Relaxed surfaces of Nb11N10Pt2 (R3m)

Miller indices refer to the conventional cell with roughly a = 2.9 Å, c = 106.8 Å. A slab's termination, or an adsorbate's site, needn't be the most stable one. Unless it was free, the lattice is the bulk crystal's, which may come from another functional.

A (0001) slab (10 N, 11 Nb and 2 Pt atoms), relaxed in r2SCAN:
23
Lattice="2.9417 0 0 -1.4709 2.5476 0 0 0 48.0212" pbc="T T F"
Pt 0 0 7.427
Nb 1.471 0.849 9.588
N 0 1.698 11.067
Nb 1.471 0.849 12.481
N 0 1.698 13.924
Nb 1.471 0.849 15.364
N 0 1.698 16.803
Nb 1.471 0.849 18.244
N 0 1.698 19.683
Nb 1.471 0.849 21.124
N 0 1.698 22.564
Nb 1.471 0.849 24.004
N 0 1.698 25.443
Nb 1.471 0.849 26.883
N 0 1.698 28.324
Nb 1.471 0.849 29.763
N 0 1.698 31.204
Nb 1.471 0.849 32.643
N 0 1.698 34.083
Nb 1.471 0.849 35.526
N 0 1.698 36.941
Nb 1.471 0.849 38.418
Pt 0 0 40.579

A (0001) slab with F added as an adsorbate (1 F, 30 N, 33 Nb and 6 Pt atoms), relaxed in r2SCAN with the first 63 atoms held:
70
Lattice="0 5.0952 0 -4.4126 2.5476 0 0 0 48.0212" pbc="T T F"
Pt 0 0 6.177
Pt -1.471 2.548 6.177
Pt -2.942 5.095 6.177
Nb -1.471 0.849 8.338
Nb -2.942 3.397 8.338
Nb 0 3.397 8.338
N -2.942 1.698 9.817
N 0 1.698 9.817
N -1.471 4.246 9.817
Nb -1.471 0.849 11.231
Nb -2.942 3.397 11.231
Nb 0 3.397 11.231
N -2.942 1.698 12.674
N 0 1.698 12.674
N -1.471 4.246 12.674
Nb -1.471 0.849 14.114
Nb -2.942 3.397 14.114
Nb 0 3.397 14.114
N -2.942 1.698 15.553
N 0 1.698 15.553
N -1.471 4.246 15.553
Nb -1.471 0.849 16.994
Nb -2.942 3.397 16.994
Nb 0 3.397 16.994
N -2.942 1.698 18.433
N 0 1.698 18.433
N -1.471 4.246 18.433
Nb -1.471 0.849 19.874
Nb -2.942 3.397 19.874
Nb 0 3.397 19.874
N -2.942 1.698 21.314
N 0 1.698 21.314
N -1.471 4.246 21.314
Nb -1.471 0.849 22.754
Nb -2.942 3.397 22.754
Nb 0 3.397 22.754
N -2.942 1.698 24.193
N 0 1.698 24.193
N -1.471 4.246 24.193
Nb -1.471 0.849 25.633
Nb -2.942 3.397 25.633
Nb 0 3.397 25.633
N -2.942 1.698 27.074
N 0 1.698 27.074
N -1.471 4.246 27.074
Nb -1.471 0.849 28.513
Nb -2.942 3.397 28.513
Nb 0 3.397 28.513
N -2.942 1.698 29.954
N 0 1.698 29.954
N -1.471 4.246 29.954
Nb -1.471 0.849 31.393
Nb -2.942 3.397 31.393
Nb 0 3.397 31.393
N -2.942 1.698 32.833
N 0 1.698 32.833
N -1.471 4.246 32.833
Nb -1.471 0.849 34.276
Nb -2.942 3.397 34.276
Nb 0 3.397 34.276
N -2.942 1.698 35.691
N 0 1.698 35.691
N -1.471 4.246 35.691
Nb -1.45 0.837 37.168
Nb -2.964 3.384 37.168
Nb -4.412 5.97 37.168
Pt -1.47 2.548 39.336
Pt -2.941 5.096 39.336
Pt -0.002 5.095 39.317
F -0.021 5.094 41.313
